Relaxed surfaces of BeHf6N4 (R-3m)

Miller indices refer to the conventional cell with roughly a = 3.2 Å, c = 49.9 Å. A slab's termination, or an adsorbate's site, needn't be the most stable one. Unless it was free, the lattice is the bulk crystal's, which may come from another functional.

A (1 0 -1 10) slab (10 Be, 60 Hf and 40 N atoms), relaxed in r2SCAN with the first 36 atoms held:
110
Lattice="6.3582 0 0 0 19.2907 0 0 0 27.1083" pbc="T T F"
Hf 1.59 10.288 11.326
Hf 4.769 10.288 11.326
N 1.59 17.689 11.496
N 4.769 17.689 11.496
Hf 0 0.087 11.626
Hf 3.179 0.087 11.626
Be 0 2.62 12.343
Be 3.179 2.62 12.343
Hf 0 5.152 13.06
Hf 3.179 5.152 13.06
N 1.59 6.84 13.19
N 4.769 6.84 13.19
Hf 0 8.385 13.399
Hf 3.179 8.385 13.399
Hf 1.59 14.241 13.361
Hf 4.769 14.241 13.361
N 0 15.897 13.509
N 3.179 15.897 13.509
N 1.59 9.943 13.599
N 4.769 9.943 13.599
Hf 0 11.598 13.747
Hf 3.179 11.598 13.747
Hf 1.59 17.455 13.71
Hf 4.769 17.455 13.71
N 0 18.999 13.918
N 3.179 18.999 13.918
Hf 1.59 1.397 14.048
Hf 4.769 1.397 14.048
Be 1.59 3.929 14.765
Be 4.769 3.929 14.765
Hf 1.59 6.462 15.482
Hf 4.769 6.462 15.482
N 0 8.15 15.612
N 3.179 8.15 15.612
Hf 0 15.551 15.783
Hf 3.179 15.551 15.783
Hf 0.001 2.85 8.277
N 1.632 4.264 8.281
N 4.727 4.264 8.282
Hf 3.179 2.664 8.397
Be 0 0.352 8.497
Hf 1.59 11.662 8.558
Hf 4.768 11.663 8.555
N 0 13.19 8.622
N 3.179 13.184 8.628
Hf 3.179 5.722 8.663
Hf 0.001 5.768 8.672
N 1.586 7.345 8.7
N 4.773 7.346 8.703
Hf 0 8.876 8.942
Hf 3.179 8.864 8.937
Hf 1.593 14.731 8.974
Hf 4.765 14.73 8.974
N 3.179 16.327 8.966
N -0.001 16.298 9.065
Hf 1.562 17.827 9.296
Hf 4.795 17.828 9.296
Be 1.45 1.213 9.725
Be 4.91 1.214 9.727
Hf 1.592 3.831 10.669
Hf 4.767 3.834 10.668
N 0.002 5.54 10.768
N 3.178 5.532 10.768
Hf 1.592 7.071 11.024
Hf 4.767 7.065 11.024
Hf 0 12.886 10.959
Hf 3.179 12.884 10.967
N 1.589 14.531 11.081
N 4.768 14.529 11.082
N 3.181 8.636 11.151
N 6.357 8.637 11.155
Hf 3.18 16.13 11.32
Hf 6.357 16.122 11.339
Hf 1.589 9.709 15.788
Hf 4.769 9.717 15.77
N 0 11.31 16.026
N 3.179 11.308 16.027
N 1.588 17.203 15.957
N 4.77 17.203 15.954
Hf 1.59 12.956 16.141
Hf 4.768 12.953 16.149
Hf 0.002 18.774 16.084
Hf 3.177 18.769 16.085
N 1.591 1.017 16.341
N 4.767 1.009 16.34
Hf 0.002 2.715 16.441
Hf 3.177 2.718 16.439
Be 3.319 5.336 17.384
Be 6.217 5.335 17.381
Hf 3.207 8.013 17.812
Hf 6.332 8.012 17.812
N 4.769 9.542 18.043
N 1.59 9.513 18.143
Hf 0.004 11.109 18.134
Hf 3.176 11.108 18.135
Hf 1.589 16.976 18.171
Hf 4.768 16.963 18.166
Hf 1.589 0.827 18.446
Hf 4.768 0.781 18.437
N 3.183 18.494 18.408
N 6.354 18.493 18.405
N 4.769 12.65 18.486
N 1.59 12.655 18.48
Be 4.769 6.197 18.611
Hf 0.001 14.177 18.554
Hf 3.179 14.177 18.551
Hf 1.59 3.885 18.711
N 0.041 2.285 18.826
N 3.137 2.285 18.827
Hf 4.768 3.699 18.832

A (1 0 -1 10) slab with Be3Hf2 beyond the crystal's formula (7 Be, 26 Hf and 16 N atoms), relaxed in r2SCAN:
49
Lattice="3.1791 0 0 0 19.2907 0 0 0 29.5299" pbc="T T F"
Hf 1.59 18.689 9.483
Be 0 1.66 9.855
Hf 1.59 4.067 10.591
N 0 5.605 10.608
Hf 1.59 7.062 10.986
N 0 8.692 11.029
Hf 0 12.989 10.951
N 1.59 14.521 11.04
Be 1.59 1.572 11.215
Hf 0 16.081 11.235
Hf 1.59 10.201 11.279
N 1.59 17.631 11.529
Hf 0 19.115 11.94
Be 0 2.573 12.134
Hf 0 5.175 13.003
N 1.59 6.859 13.092
Hf 0 8.39 13.353
Hf 1.59 14.235 13.369
N 1.59 9.983 13.465
N 0 15.835 13.485
Hf 0 11.635 13.688
Hf 1.59 17.347 13.812
Hf 1.59 1.394 14.129
N 0 18.947 14.061
Be 1.59 3.929 14.765
Hf 1.59 6.465 15.401
N 0 8.203 15.469
Hf 1.59 9.802 15.718
Hf 0 15.515 15.842
N 0 11.314 16.045
N 1.59 17.167 16.065
Hf 1.59 12.914 16.16
Hf 0 18.759 16.177
N 1.59 1 16.438
Hf 0 2.683 16.527
Be 0 5.286 17.396
Hf 0 8.034 17.59
N 1.59 9.518 18.001
Be 1.59 6.286 18.315
Hf 0 11.068 18.295
Hf 1.59 16.948 18.251
Hf 1.59 0.797 18.544
N 1.59 12.628 18.49
N 0 18.457 18.501
Hf 0 14.161 18.579
N 0 2.254 18.922
Hf 1.59 3.792 18.939
Be 0 6.199 19.675
Hf 1.59 8.46 20.047

A (1 0 -1 10) slab with Be3Hf4N2 beyond the crystal's formula (7 Be, 28 Hf and 18 N atoms), relaxed in r2SCAN:
53
Lattice="3.1791 0 0 0 19.2907 0 0 0 29.5299" pbc="T T F"
Hf 1.59 15.044 8.994
N 0 16.588 9.134
Hf 1.59 18.144 9.528
Be 0 1.199 9.614
Hf 1.59 4.032 10.554
N 0 5.542 10.575
Hf 0 13.022 10.87
Be 1.59 1.511 10.984
Hf 1.59 7.005 10.964
N 0 8.622 10.984
N 1.59 14.568 11.113
Hf 1.59 10.128 11.228
Hf 0 16.102 11.409
N 1.59 17.63 11.669
Be 0 2.48 12.047
Hf 0 19.131 11.974
Hf 0 5.08 12.972
N 1.59 6.793 13.069
Hf 0 8.333 13.309
N 1.59 9.947 13.388
Hf 1.59 14.26 13.4
Hf 0 11.628 13.598
N 0 15.849 13.675
Hf 1.59 17.385 13.92
Hf 1.59 1.438 14.108
N 0 18.994 14.105
Be 1.59 3.929 14.765
Hf 1.59 6.421 15.422
N 0 8.155 15.425
Hf 1.59 9.765 15.61
N 0 11.3 15.855
Hf 0 15.521 15.932
Hf 1.59 12.889 16.13
N 1.59 17.202 16.142
Hf 0 18.816 16.221
N 1.59 1.066 16.461
Hf 0 2.779 16.558
Be 0 5.379 17.483
Hf 0 8.018 17.556
N 1.59 9.519 17.861
Hf 0 11.047 18.121
Hf 1.59 17.022 18.302
N 1.59 12.581 18.417
Be 1.59 6.348 18.546
N 0 18.527 18.546
Hf 1.59 0.854 18.566
Hf 0 14.127 18.66
N 0 2.316 18.955
Hf 1.59 3.827 18.976
Be 0 6.66 19.915
Hf 1.59 9.005 20.002
N 0 10.561 20.396
Hf 1.59 12.105 20.535
